Relaxed structures from a DFT study of interstitial H in amorphous In-Ga-Zn oxide (In:Ga:Zn = 1:3:6)

They can include metastable forms and reference structures, such as a clean host or a free molecule. Learned potentials proposed many of the starting structures, and made any amorphous part.

A periodic cell (Ga21HIn7O84Zn42, charge +1), relaxed in r2SCAN:
155
Lattice="12.4726 0 0 0 12.4726 0 0 0 12.4726" pbc="T T T"
Zn 1.913 2.049 0.113
O 2.792 5.821 0.11
O 5.997 6.006 0.135
O 10.342 8.068 0.057
O 7.077 8.577 0.053
O 5.682 11.461 0.147
Ga 10.351 6.216 0.264
Ga 2.513 9.269 0.336
Zn 9.604 11.868 0.338
O 8.119 0.727 0.462
Zn 12.186 8.859 0.689
Ga 8.795 9.022 0.719
O 11.678 10.82 0.73
O 3.533 0.922 0.764
O 10.995 2.593 0.936
O 7.572 3.675 1.401
O 4.823 3.672 1.467
Zn 6.875 12.196 1.539
Zn 11.983 0.828 1.563
O 1.593 3.319 1.63
Zn 3.077 4.683 1.591
In 9.04 2.226 1.657
Zn 6.433 7.28 1.664
In 12.119 4.342 1.769
O 10.245 5.299 1.815
Zn 2.18 11.558 1.891
Ga 4.387 1.954 2.014
O 1.807 9.516 2.01
O 9.143 10.315 2.002
O 8.422 7.563 2.122
O 10.226 0.328 2.231
O 11.436 8.741 2.444
Ga 10.974 10.541 2.434
O 5.982 1.224 2.495
Ga 6.282 4.262 2.558
O 1.008 0.385 2.669
O 5.152 8.378 2.693
O 0.582 6.175 2.787
H 8.265 7.974 3.011
O 6.637 10.985 2.955
O 6.457 5.932 3.23
Zn 9.133 5.869 3.205
O 3.548 5.197 3.407
Ga 5.138 10.06 3.362
O 3.56 11.047 3.407
O 3.43 1.945 3.625
In 1.233 2.236 3.572
Ga 12.064 7.512 3.572
O 11.912 3.415 3.658
Zn 8.181 10.162 3.714
Zn 4.739 6.835 3.822
Zn 2.312 9.036 3.751
O 8.477 1.82 3.868
Ga 6.634 1.749 4.136
Zn 2.003 6.082 4.099
O 11.158 11.068 4.146
In 9.881 0.219 4.342
O 5.988 3.493 4.288
O 10.688 6.632 4.44
Zn 3.838 0.18 4.475
Zn 3.99 3.634 4.506
O 8.662 4.604 4.572
O 8.053 8.459 4.625
Zn 11.672 4.948 4.846
O 3.133 7.637 4.758
O 0.603 8.517 4.839
Zn 9.616 3.014 5.188
O 5.548 9.999 5.262
O 8.427 11.413 5.299
O 5.646 0.78 5.357
Zn 12.049 10.039 5.48
O 1.252 2.13 5.611
In 7.017 5.282 5.559
Zn 9.603 7.698 5.615
O 0.85 5.652 5.671
O 5.728 6.956 5.759
Ga 6.621 8.572 5.841
Zn 6.62 11.643 5.865
O 10.447 1.299 5.98
O 3.506 4.22 6.215
O 3.199 12.125 6.3
O 10.825 4.043 6.374
Zn 1.357 0.412 6.45
O 10.526 9.182 6.474
Zn 3.932 7.232 6.554
Zn 1.007 7.496 6.558
Zn 12.187 2.742 6.722
Zn 4.166 10.496 6.704
Zn 8.986 10.388 6.842
O 0.286 11.268 6.794
Ga 1.918 4.752 6.914
O 8.654 6.528 6.927
Zn 4.622 0.747 7.203
Zn 11.133 0.049 7.405
O 6.537 4.42 7.351
O 7.551 9.132 7.351
Zn 4.788 3.735 7.519
Zn 9.815 5.145 7.522
O 4.391 8.839 7.521
O 2.504 6.444 7.569
O 5.689 11.625 7.638
O 0.065 1.252 7.882
O 0.362 8.622 7.989
O 0.992 3.856 8.195
Ga 11.112 9.354 8.287
O 10.108 11.121 8.319
O 4.267 2.097 8.373
Ga 8.232 7.709 8.357
Zn 1.189 10.628 8.375
Zn 6.304 5.217 9.14
O 9.817 8.28 9.111
O 10.281 4.853 9.298
Ga 4.234 8.807 9.334
Zn 2.952 5.817 9.415
Ga 5.995 11.575 9.45
In 1.164 1.908 9.481
O 4.42 4.494 9.513
O 7.073 6.953 9.504
O 2.546 9.659 9.534
Zn 12.225 4.705 9.599
O 1.27 12.164 9.704
Zn 1 8.307 9.877
O 7.504 12.465 9.934
Ga 4.345 2.717 10.113
O 1.08 6.223 10.068
O 4.108 7.191 10.089
O 5.625 9.847 10.113
O 11.953 9.787 10.144
Zn 9.248 11.655 10.05
O 4.453 12.358 10.231
O 12.216 3.003 10.531
O 7.198 4.079 10.45
Ga 9.032 4.319 10.545
Zn 2.859 11.365 10.508
O 2.69 2.371 10.82
Zn 10.244 9.022 10.83
O 10.598 0.16 11.137
Zn 7.657 1.565 11.117
O 9.328 2.626 11.196
O 5.616 2.095 11.417
Zn 7.328 6.832 11.395
In 0.03 11.565 11.358
Ga 11.093 1.996 11.557
O 8.98 5.815 11.645
O 9.056 10.313 11.672
Ga 4.796 0.469 11.944
Ga 1.186 6.295 11.928
Zn 4.357 6.787 11.95
O 1.141 8.196 12.032
Ga 5.722 9.735 11.986
O 0.328 1 12.253
Zn 6.423 4.035 12.263
O 2.101 11.011 12.286
O 12.083 5.544 12.42
O 4.201 8.767 12.408

A periodic cell (Ga21HIn7O84Zn42, charge +1), relaxed in HSE06:
155
Lattice="12.4726 0 0 0 12.4726 0 0 0 12.4726" pbc="T T T"
O 7.088 8.589 0.044
Zn 1.917 2.046 0.091
O 2.792 5.833 0.122
O 6.005 6.02 0.134
O 10.353 8.069 0.062
O 5.685 11.468 0.13
Ga 10.363 6.22 0.27
Ga 2.512 9.271 0.329
Zn 9.598 11.867 0.341
O 8.119 0.728 0.467
O 3.546 0.949 0.739
Zn 12.201 8.868 0.714
Ga 8.803 9.024 0.71
O 11.684 10.829 0.747
O 10.969 2.595 0.936
O 7.571 3.661 1.414
O 4.823 3.678 1.478
Zn 6.854 12.199 1.535
Zn 11.969 0.832 1.563
O 1.591 3.316 1.617
Zn 3.072 4.681 1.596
In 9.03 2.21 1.665
Zn 6.447 7.281 1.668
In 12.122 4.341 1.764
O 10.259 5.304 1.816
Zn 2.132 11.529 1.901
Ga 4.384 1.961 2.006
O 1.804 9.499 2.002
O 9.142 10.313 1.996
O 8.427 7.566 2.116
O 10.215 0.334 2.247
Ga 10.964 10.54 2.44
O 5.972 1.226 2.491
O 11.438 8.748 2.46
Ga 6.28 4.258 2.562
O 0.999 0.389 2.663
O 5.159 8.374 2.693
O 0.578 6.181 2.8
H 8.285 7.973 3.003
O 6.623 10.981 2.951
O 6.456 5.923 3.232
Zn 9.148 5.857 3.21
O 3.54 5.196 3.414
Ga 5.138 10.048 3.367
O 3.546 11.013 3.429
O 3.426 1.939 3.612
In 1.237 2.23 3.555
O 11.948 3.423 3.639
Ga 12.065 7.516 3.58
Zn 8.17 10.163 3.706
Zn 4.734 6.833 3.813
Zn 2.309 9.063 3.765
O 8.468 1.813 3.868
Ga 6.628 1.748 4.126
Zn 2.001 6.095 4.104
O 11.158 11.08 4.144
In 9.874 0.216 4.347
O 5.985 3.487 4.285
O 10.694 6.63 4.444
Zn 3.831 0.173 4.468
Zn 3.989 3.634 4.501
O 8.652 4.605 4.586
O 8.065 8.456 4.611
Zn 11.684 4.942 4.84
O 3.133 7.644 4.752
O 0.604 8.524 4.843
Zn 9.586 3.002 5.215
O 5.649 0.77 5.338
O 5.562 9.988 5.261
O 8.43 11.407 5.293
Zn 12.041 10.046 5.483
O 1.223 2.091 5.58
In 7.014 5.29 5.552
Zn 9.606 7.695 5.617
O 0.853 5.652 5.679
O 5.736 6.96 5.751
Ga 6.642 8.564 5.823
Zn 6.623 11.643 5.854
O 10.408 1.285 5.987
O 3.479 4.148 6.225
O 3.205 12.129 6.299
Zn 1.353 0.394 6.447
O 10.828 4.031 6.358
Zn 3.934 7.261 6.543
O 10.525 9.181 6.474
Zn 1.002 7.492 6.566
Zn 12.2 2.737 6.716
Zn 4.194 10.504 6.705
Zn 8.986 10.382 6.84
O 0.278 11.261 6.811
Ga 1.92 4.752 6.915
O 8.672 6.53 6.935
Zn 4.633 0.742 7.184
O 6.542 4.441 7.335
O 7.557 9.115 7.337
Zn 11.129 0.056 7.408
Zn 4.797 3.744 7.516
Zn 9.827 5.134 7.513
O 4.356 8.85 7.537
O 2.521 6.431 7.558
O 5.703 11.622 7.636
O 0.07 1.249 7.882
O 0.343 8.608 8
O 0.983 3.853 8.184
Ga 11.101 9.351 8.283
O 10.104 11.118 8.317
O 4.399 2.087 8.381
Ga 8.237 7.706 8.356
Zn 1.143 10.631 8.419
Zn 6.315 5.213 9.135
O 9.812 8.292 9.116
O 10.282 4.857 9.294
Ga 4.218 8.818 9.344
Zn 2.961 5.829 9.412
Ga 5.987 11.581 9.448
In 1.134 1.906 9.489
O 4.419 4.494 9.501
O 7.085 6.951 9.503
O 2.534 9.666 9.549
Zn 12.226 4.702 9.596
O 1.248 12.176 9.728
Zn 0.997 8.306 9.883
O 7.5 12.456 9.935
Ga 4.352 2.718 10.1
O 1.084 6.219 10.077
O 4.094 7.208 10.102
O 11.96 9.807 10.139
O 5.612 9.855 10.113
Zn 9.247 11.652 10.05
O 4.446 12.349 10.235
O 12.206 2.999 10.535
O 7.21 4.099 10.459
Ga 9.042 4.324 10.543
Zn 2.841 11.375 10.516
O 2.686 2.368 10.781
Zn 10.266 9.019 10.833
O 10.594 0.162 11.147
Zn 7.659 1.561 11.109
O 9.327 2.624 11.169
O 5.617 2.1 11.407
Zn 7.344 6.829 11.393
In 0.018 11.576 11.373
Ga 11.079 1.999 11.562
O 9.002 5.814 11.646
O 9.075 10.309 11.671
Ga 4.804 0.479 11.932
Ga 1.193 6.3 11.931
Zn 4.355 6.799 11.961
O 1.142 8.196 12.036
Ga 5.727 9.739 11.982
O 0.317 1.008 12.256
Zn 6.439 4.053 12.269
O 2.089 11.009 12.295
O 12.096 5.551 12.436
O 4.204 8.783 12.416

A periodic cell (Ga21HIn7O84Zn42, charge +1), relaxed in r2SCAN:
155
Lattice="12.4726 0 0 0 12.4726 0 0 0 12.4726" pbc="T T T"
Zn 1.898 2.049 0.142
O 7.066 8.554 0.071
O 11.948 5.701 0.184
O 2.689 5.861 0.187
O 4.245 8.768 0.167
O 5.735 11.489 0.197
Ga 2.49 9.32 0.345
Zn 9.566 11.921 0.343
O 8.161 0.872 0.52
Ga 10.057 6.249 0.481
Zn 12.103 8.824 0.566
Ga 8.851 8.948 0.673
O 11.727 10.758 0.653
O 3.514 0.893 0.815
O 11.115 2.454 1.024
O 7.366 3.77 1.307
In 9.076 2.681 1.358
O 4.689 3.666 1.48
Zn 6.764 7.047 1.495
Zn 12.022 0.711 1.576
Zn 2.976 4.68 1.632
Zn 6.958 12.299 1.589
O 1.53 3.301 1.669
O 8.721 7.219 1.674
In 12.059 4.309 1.808
O 10.001 4.856 1.779
H 4.647 8.626 1.783
Zn 2.32 11.655 1.905
O 9.162 10.142 2.006
Ga 4.352 1.946 2.064
O 2.001 9.624 2.077
O 10.328 0.012 2.188
O 11.581 8.761 2.397
Ga 10.981 10.563 2.389
Ga 6.137 4.307 2.53
O 5.959 1.254 2.551
O 1.037 0.369 2.708
O 5.077 8.574 2.676
O 0.507 6.073 2.938
O 6.756 11.021 2.966
O 6.309 6.035 3.055
Zn 9.112 5.987 3.169
O 3.512 5.223 3.424
Ga 5.177 10.3 3.42
O 3.685 11.327 3.389
In 1.19 2.22 3.593
Ga 12.048 7.533 3.581
O 3.4 2.013 3.671
O 11.814 3.369 3.722
Zn 8.206 9.956 3.67
O 8.534 1.851 3.817
Zn 4.719 6.869 3.8
Zn 2.229 8.953 3.77
Ga 6.696 1.832 4.138
Zn 1.984 6.048 4.197
O 11.094 10.945 4.172
In 9.85 0.155 4.274
O 5.983 3.568 4.274
O 10.652 6.64 4.397
Zn 3.984 3.678 4.532
O 8.573 4.701 4.472
Zn 3.879 0.333 4.591
O 7.981 8.355 4.668
Zn 11.685 4.987 4.843
O 3.151 7.629 4.76
Zn 9.66 3.107 4.878
O 0.599 8.469 4.886
O 5.546 10.036 5.276
O 8.431 11.344 5.273
O 5.737 0.868 5.416
Zn 12.049 10.027 5.499
O 1.253 2.157 5.634
In 7.039 5.31 5.63
Zn 9.563 7.674 5.609
O 5.697 6.946 5.739
O 0.821 5.615 5.762
O 10.534 1.183 5.906
Ga 6.586 8.579 5.879
Zn 6.672 11.688 5.871
O 3.503 4.26 6.238
O 10.74 3.99 6.275
O 3.248 12.18 6.375
Zn 1.397 0.443 6.519
Zn 11.982 2.537 6.483
O 10.531 9.124 6.487
Zn 3.919 7.211 6.582
Zn 0.986 7.454 6.623
Zn 4.195 10.531 6.749
Zn 8.999 10.356 6.818
O 0.331 11.265 6.787
O 8.651 6.47 6.94
Ga 1.905 4.706 6.975
Zn 4.717 0.776 7.272
O 6.528 4.362 7.357
O 7.546 9.118 7.375
Zn 11.162 12.457 7.382
Zn 9.792 5.047 7.506
O 4.436 8.839 7.52
Zn 4.756 3.748 7.551
O 2.501 6.438 7.606
O 5.743 11.632 7.674
O 0.03 1.295 7.872
O 0.363 8.598 8.015
Ga 8.225 7.677 8.345
Ga 11.106 9.313 8.29
O 10.104 11.092 8.315
O 4.218 2.118 8.399
O 1.183 3.916 8.42
Zn 1.18 10.621 8.38
O 9.799 8.246 9.109
Zn 6.352 5.114 9.156
O 10.291 4.748 9.268
Ga 4.219 8.816 9.329
O 6.999 6.917 9.432
In 1.149 1.95 9.468
Zn 2.882 5.78 9.465
O 2.553 9.703 9.508
Ga 6.022 11.587 9.497
O 4.432 4.511 9.585
Zn 12.226 4.708 9.628
O 1.262 12.195 9.676
Zn 1.021 8.305 9.9
O 7.514 0.045 9.976
Zn 9.255 11.679 10.038
Ga 4.301 2.718 10.142
O 11.955 9.798 10.109
O 1.001 6.23 10.155
O 3.922 7.264 10.166
O 5.594 9.853 10.168
O 4.487 12.382 10.264
O 7.269 3.898 10.386
Zn 2.861 11.424 10.469
O 12.232 3.027 10.603
Ga 9.072 4.321 10.569
Zn 10.213 9.083 10.783
O 2.669 2.342 10.858
O 10.592 0.194 11.122
Zn 7.653 1.636 11.141
Zn 7.294 6.866 11.304
In 0.035 11.554 11.331
O 5.568 2.121 11.461
O 9.382 2.735 11.479
Ga 11.169 1.962 11.616
O 8.927 5.843 11.583
O 9.028 10.356 11.67
Ga 4.795 0.469 11.995
Ga 1.062 6.319 12.014
Zn 4.26 6.779 11.978
O 1.174 8.231 12.035
Ga 5.736 9.758 12.038
Zn 6.295 4.026 12.151
O 0.36 0.956 12.252
O 2.157 11.039 12.257
O 5.938 5.976 12.442
O 10.389 8.061 12.396

A periodic cell (Ga21HIn7O84Zn42, charge +1), relaxed in HSE06:
155
Lattice="12.4726 0 0 0 12.4726 0 0 0 12.4726" pbc="T T T"
Zn 1.907 2.035 0.117
O 7.085 8.561 0.059
O 11.97 5.706 0.184
O 2.705 5.884 0.194
O 4.258 8.788 0.169
O 5.763 11.503 0.18
Ga 2.501 9.322 0.346
Zn 9.567 11.94 0.349
O 8.171 0.908 0.505
Ga 10.083 6.259 0.47
Zn 12.115 8.845 0.602
Ga 8.864 8.951 0.672
O 11.726 10.779 0.677
O 3.537 0.909 0.798
O 11.126 2.462 1.01
In 9.101 2.754 1.227
O 7.375 3.781 1.312
O 4.706 3.672 1.484
Zn 6.79 7.019 1.469
Zn 12 0.709 1.585
O 1.554 3.303 1.628
Zn 2.99 4.683 1.624
Zn 6.96 12.332 1.588
O 8.737 7.209 1.654
In 12.092 4.317 1.792
O 10.026 4.856 1.756
H 4.649 8.646 1.787
Zn 2.295 11.634 1.915
O 9.155 10.137 2.008
Ga 4.355 1.954 2.055
O 2.002 9.608 2.074
O 10.305 0.018 2.217
O 11.57 8.778 2.423
Ga 10.96 10.574 2.406
Ga 6.148 4.3 2.543
O 5.958 1.271 2.554
O 1.034 0.377 2.692
O 5.051 8.595 2.687
O 0.52 6.111 2.912
O 6.287 6.038 3.025
O 6.745 11.036 2.96
Zn 9.133 5.968 3.154
O 3.496 5.227 3.424
Ga 5.175 10.313 3.423
O 3.673 11.319 3.396
In 1.219 2.22 3.557
Ga 12.044 7.533 3.583
O 3.403 2.018 3.656
O 11.927 3.402 3.68
Zn 8.19 9.97 3.671
Zn 4.705 6.874 3.781
Zn 2.215 8.956 3.777
O 8.473 1.801 3.986
Ga 6.647 1.822 4.166
Zn 1.967 6.05 4.196
O 11.086 10.96 4.183
In 9.83 0.149 4.304
O 5.969 3.568 4.277
O 10.656 6.624 4.39
Zn 3.978 3.691 4.522
O 8.528 4.724 4.475
Zn 3.84 0.33 4.592
O 7.986 8.355 4.658
Zn 11.679 4.956 4.83
O 3.14 7.626 4.758
O 0.589 8.47 4.89
Zn 9.489 3.095 5.004
O 5.552 10.033 5.274
O 8.42 11.327 5.289
O 5.69 0.85 5.421
Zn 12.031 10.026 5.507
O 1.229 2.086 5.587
Zn 9.562 7.665 5.596
In 7.031 5.34 5.65
O 5.699 6.957 5.729
O 0.804 5.609 5.767
Ga 6.598 8.581 5.862
Zn 6.666 11.697 5.873
O 10.507 1.139 5.95
O 10.711 3.952 6.246
O 3.47 4.203 6.241
Zn 11.962 2.472 6.41
O 3.232 12.162 6.379
Zn 1.378 0.406 6.513
O 10.522 9.108 6.492
Zn 3.914 7.243 6.571
Zn 0.971 7.45 6.626
Zn 4.213 10.529 6.747
Zn 8.995 10.341 6.83
O 0.311 11.239 6.819
O 8.67 6.46 6.941
Ga 1.899 4.715 6.974
Zn 4.694 0.756 7.265
O 6.525 4.363 7.346
O 7.544 9.091 7.369
Zn 11.165 12.445 7.42
Zn 4.748 3.752 7.546
Zn 9.821 5.04 7.498
O 4.413 8.845 7.537
O 2.507 6.433 7.591
O 5.745 11.627 7.681
O 0.04 1.296 7.865
O 0.339 8.573 8.033
Ga 8.234 7.665 8.339
Ga 11.095 9.298 8.289
O 10.097 11.069 8.33
O 4.279 2.11 8.402
O 1.204 3.928 8.428
Zn 1.134 10.618 8.434
O 9.792 8.249 9.119
Zn 6.366 5.084 9.16
O 10.314 4.762 9.261
Ga 4.21 8.83 9.341
In 1.143 1.957 9.448
O 7.033 6.881 9.425
Zn 2.895 5.792 9.456
O 2.547 9.707 9.527
Ga 6.018 11.591 9.499
O 4.439 4.504 9.578
Zn 12.252 4.71 9.638
O 1.243 12.204 9.7
Zn 1.019 8.304 9.912
O 7.513 0.047 9.965
Zn 9.253 11.677 10.049
Ga 4.297 2.713 10.131
O 11.968 9.814 10.111
O 1.018 6.237 10.172
O 3.929 7.273 10.164
O 5.593 9.86 10.172
O 4.485 12.374 10.273
O 7.301 3.875 10.393
Zn 2.846 11.435 10.479
O 12.244 3.018 10.591
Ga 9.095 4.333 10.552
O 2.665 2.33 10.825
Zn 10.235 9.088 10.789
O 10.598 0.197 11.127
Zn 7.648 1.656 11.105
Zn 7.322 6.872 11.293
In 0.031 11.557 11.35
O 5.562 2.131 11.451
O 9.417 2.75 11.457
Ga 11.2 1.952 11.61
O 8.956 5.841 11.577
O 9.049 10.361 11.676
Ga 4.81 0.475 11.989
Ga 1.081 6.337 12.025
Zn 4.272 6.797 11.976
Ga 5.753 9.766 12.039
O 1.175 8.24 12.053
Zn 6.284 4.029 12.157
O 0.356 0.95 12.261
O 2.156 11.037 12.268
O 5.954 5.982 12.413
O 10.408 8.07 12.404

A periodic cell (Ga21HIn7O84Zn42, charge +1), relaxed in r2SCAN:
155
Lattice="12.4726 0 0 0 12.4726 0 0 0 12.4726" pbc="T T T"
O 7.09 8.603 0.032
Zn 1.922 2.094 0.129
O 5.935 6.01 0.102
O 11.963 5.695 0.175
O 2.71 5.864 0.153
O 5.75 11.505 0.198
Ga 2.501 9.335 0.289
Zn 9.567 11.933 0.345
O 8.162 0.87 0.547
Ga 10.057 6.261 0.513
Zn 12.153 8.815 0.614
Ga 8.858 8.944 0.678
O 11.758 10.752 0.659
O 3.506 0.902 0.806
O 11.152 2.471 1.082
O 7.378 3.731 1.306
In 9.101 2.673 1.395
O 4.703 3.696 1.491
Zn 12.07 0.716 1.61
Zn 3 4.737 1.637
Zn 6.955 12.275 1.604
O 1.586 3.314 1.675
O 8.672 7.235 1.674
Zn 6.632 7.294 1.681
In 12.111 4.349 1.836
O 10.034 4.88 1.817
Zn 2.31 11.614 1.886
Ga 4.329 1.982 2.045
O 1.914 9.593 2.005
O 9.159 10.167 2.001
O 10.351 0.025 2.165
O 11.527 8.754 2.415
Ga 10.99 10.566 2.38
O 5.902 1.217 2.541
Ga 6.172 4.341 2.512
O 1.082 0.353 2.747
O 5.294 8.417 2.674
O 0.579 6.146 2.883
O 6.75 11.049 3.032
O 6.463 5.98 3.206
Zn 9.06 5.985 3.175
Ga 5.23 10.098 3.335
O 3.697 11.131 3.349
O 3.567 5.257 3.439
In 1.24 2.212 3.632
Ga 12.082 7.548 3.587
O 3.409 1.982 3.69
Zn 2.314 9.008 3.719
Zn 8.199 9.923 3.658
O 8.534 1.842 3.784
O 11.983 3.422 3.755
Zn 4.769 6.916 3.804
Ga 6.698 1.814 4.09
In 9.836 0.142 4.231
Zn 2.014 6.086 4.178
O 11.178 11.012 4.15
O 5.998 3.539 4.255
Zn 4.029 0.215 4.423
O 10.686 6.636 4.392
Zn 4.02 3.689 4.509
O 8.656 4.676 4.543
O 8.032 8.334 4.684
O 3.151 7.665 4.775
Zn 11.655 4.988 4.888
O 0.626 8.524 4.873
Zn 9.606 3.04 5.011
O 5.591 9.982 5.263
O 8.477 11.319 5.271
O 5.757 0.835 5.366
In 7.013 5.286 5.549
Zn 12.015 10.02 5.497
Zn 9.593 7.627 5.629
O 1.127 1.889 5.708
O 0.834 5.643 5.744
O 5.695 6.926 5.778
Zn 6.678 11.64 5.776
O 10.485 1.221 5.864
Ga 6.619 8.533 5.876
Zn 1.494 0.128 6.172
O 3.405 4.072 6.231
O 3.329 12.082 6.23
O 10.763 3.97 6.321
O 10.535 9.118 6.488
Zn 12.004 2.521 6.553
Zn 3.921 7.224 6.591
Zn 1.016 7.478 6.587
Zn 4.273 10.474 6.725
Zn 8.956 10.308 6.832
O 0.216 11.352 6.845
Ga 1.881 4.705 6.974
O 8.666 6.468 6.972
Zn 4.718 0.764 7.182
O 6.51 4.368 7.316
Zn 10.994 12.443 7.304
O 7.539 9.071 7.401
Zn 4.747 3.732 7.521
Zn 9.768 5.034 7.52
O 2.522 6.378 7.615
O 4.406 8.818 7.561
O 5.765 11.642 7.639
O 0.378 8.605 8.001
O 0.965 3.752 8.222
O 11.745 1.511 8.319
Ga 11.095 9.303 8.288
O 10.053 11.062 8.32
O 4.245 2.073 8.368
Ga 8.234 7.652 8.393
Zn 1.1 10.62 8.427
H 11.101 2.054 8.799
Zn 6.38 5.096 9.132
O 9.831 8.224 9.135
O 10.283 4.615 9.261
Ga 4.225 8.851 9.372
In 1.138 1.969 9.476
O 4.448 4.474 9.538
Zn 2.964 5.799 9.487
O 7.053 6.866 9.504
O 2.54 9.74 9.511
Ga 6.028 11.627 9.466
Zn 12.216 4.71 9.634
O 1.25 12.3 9.584
Zn 1.049 8.3 9.889
O 7.519 0.078 9.978
Ga 4.331 2.676 10.111
O 1.035 6.172 10.121
O 5.623 9.899 10.134
O 11.991 9.857 10.063
Zn 9.251 11.683 10.061
O 3.981 7.263 10.161
O 4.488 12.413 10.264
O 7.269 3.892 10.416
Zn 2.848 11.479 10.429
Ga 9.069 4.319 10.609
O 12.265 3.057 10.655
O 2.678 2.381 10.829
Zn 10.266 9.085 10.803
O 10.611 0.224 11.135
Zn 7.647 1.649 11.181
In 0.038 11.582 11.339
Zn 7.287 6.854 11.408
O 5.567 2.13 11.474
O 9.406 2.739 11.524
O 8.961 5.851 11.59
Ga 11.197 1.984 11.679
O 9.083 10.373 11.66
Ga 4.808 0.473 12.005
Ga 1.075 6.307 11.994
Zn 4.293 6.851 12.025
O 1.167 8.223 11.981
Ga 5.741 9.779 12.018
Zn 6.284 4.071 12.171
O 2.113 11.063 12.2
O 0.385 0.975 12.271
O 10.414 8.068 12.421
O 4.207 8.833 12.429

A periodic cell (Ga21HIn7O84Zn42, charge +1), relaxed in HSE06:
155
Lattice="12.4726 0 0 0 12.4726 0 0 0 12.4726" pbc="T T T"
O 7.1 8.615 0.023
Zn 1.928 2.078 0.118
O 5.941 6.021 0.081
O 11.979 5.7 0.189
O 2.713 5.885 0.171
O 5.765 11.516 0.181
Ga 2.506 9.34 0.289
Zn 9.576 11.939 0.355
O 8.174 0.888 0.537
Ga 10.073 6.267 0.506
Zn 12.159 8.836 0.637
Ga 8.864 8.945 0.678
O 11.755 10.773 0.678
O 3.526 0.915 0.794
O 11.146 2.474 1.067
In 9.11 2.72 1.292
O 7.377 3.732 1.308
O 4.707 3.696 1.5
Zn 12.049 0.711 1.613
Zn 3 4.731 1.636
Zn 6.949 12.296 1.599
O 1.587 3.312 1.657
O 8.675 7.232 1.657
Zn 6.631 7.292 1.673
In 12.12 4.346 1.829
O 10.045 4.881 1.802
Zn 2.289 11.597 1.9
Ga 4.334 1.984 2.042
O 1.921 9.585 2.002
O 9.16 10.159 2.004
O 10.338 0.024 2.194
O 11.535 8.767 2.435
Ga 10.977 10.569 2.397
O 5.905 1.228 2.545
Ga 6.171 4.332 2.518
O 1.076 0.36 2.737
O 5.299 8.426 2.671
O 0.566 6.148 2.897
O 6.745 11.055 3.024
O 6.433 5.977 3.189
Zn 9.071 5.989 3.161
Ga 5.234 10.101 3.334
O 3.545 5.252 3.443
O 3.695 11.12 3.355
In 1.255 2.208 3.61
Ga 12.074 7.547 3.596
O 3.409 1.98 3.678
O 12.031 3.428 3.734
Zn 2.297 9.013 3.728
Zn 8.192 9.933 3.659
Zn 4.752 6.919 3.784
O 8.5 1.809 3.888
Ga 6.672 1.809 4.107
Zn 2.001 6.086 4.189
O 11.17 11.014 4.163
In 9.822 0.132 4.253
O 5.989 3.538 4.255
Zn 4.014 0.21 4.426
O 10.686 6.628 4.393
Zn 4.012 3.692 4.505
O 8.616 4.71 4.535
O 8.039 8.333 4.676
O 3.145 7.664 4.765
Zn 11.664 4.974 4.873
O 0.62 8.518 4.883
Zn 9.508 3.056 5.026
O 5.601 9.978 5.26
O 8.471 11.305 5.282
O 5.736 0.823 5.367
In 6.989 5.299 5.546
Zn 12.005 10.016 5.508
Zn 9.589 7.618 5.63
O 1.113 1.865 5.674
O 0.825 5.631 5.761
O 5.698 6.936 5.77
Zn 6.677 11.645 5.776
O 10.466 1.161 5.898
Ga 6.633 8.531 5.86
Zn 1.486 0.115 6.171
O 3.393 4.037 6.234
O 3.321 12.078 6.233
O 10.732 3.938 6.277
Zn 11.944 2.446 6.45
O 10.532 9.107 6.496
Zn 3.92 7.249 6.58
Zn 1.005 7.468 6.602
Zn 4.294 10.477 6.721
Zn 8.956 10.294 6.84
O 0.222 11.337 6.862
Ga 1.887 4.7 6.975
O 8.687 6.461 6.982
Zn 4.711 0.75 7.18
O 6.507 4.378 7.301
Zn 11.009 12.423 7.349
O 7.542 9.049 7.393
Zn 4.745 3.734 7.522
Zn 9.784 5.014 7.506
O 2.53 6.374 7.597
O 4.375 8.829 7.572
O 5.769 11.638 7.644
O 0.359 8.59 8.018
O 11.779 1.535 8.289
O 1.04 3.784 8.284
Ga 11.087 9.287 8.291
O 10.051 11.042 8.334
O 4.311 2.068 8.376
Ga 8.242 7.642 8.391
Zn 1.07 10.621 8.467
H 11.144 2.081 8.769
Zn 6.388 5.086 9.127
O 9.825 8.228 9.148
O 10.301 4.63 9.252
Ga 4.213 8.861 9.38
In 1.141 1.98 9.472
O 4.451 4.474 9.533
Zn 2.965 5.808 9.474
O 7.074 6.85 9.504
O 2.533 9.746 9.527
Ga 6.022 11.627 9.468
Zn 12.24 4.711 9.641
O 1.237 12.316 9.603
Zn 1.049 8.301 9.902
O 7.517 0.073 9.968
Ga 4.333 2.682 10.106
O 1.04 6.19 10.141
O 5.617 9.902 10.135
O 11.999 9.874 10.068
Zn 9.247 11.676 10.072
O 3.97 7.272 10.16
O 4.486 12.402 10.27
O 7.291 3.891 10.414
Zn 2.833 11.49 10.438
O 12.264 3.044 10.644
Ga 9.086 4.328 10.591
O 2.683 2.369 10.814
Zn 10.283 9.086 10.811
O 10.616 0.224 11.137
Zn 7.642 1.653 11.154
Zn 7.308 6.859 11.406
In 0.036 11.587 11.354
O 5.569 2.136 11.463
O 9.422 2.747 11.502
O 8.981 5.846 11.588
Ga 11.21 1.975 11.67
O 9.099 10.373 11.668
Ga 4.817 0.481 11.996
Ga 1.085 6.323 12.007
Zn 4.291 6.862 12.021
O 1.165 8.233 12
Ga 5.748 9.786 12.015
Zn 6.292 4.086 12.167
O 2.106 11.063 12.209
O 0.378 0.972 12.278
O 10.425 8.073 12.431
O 4.211 8.85 12.427
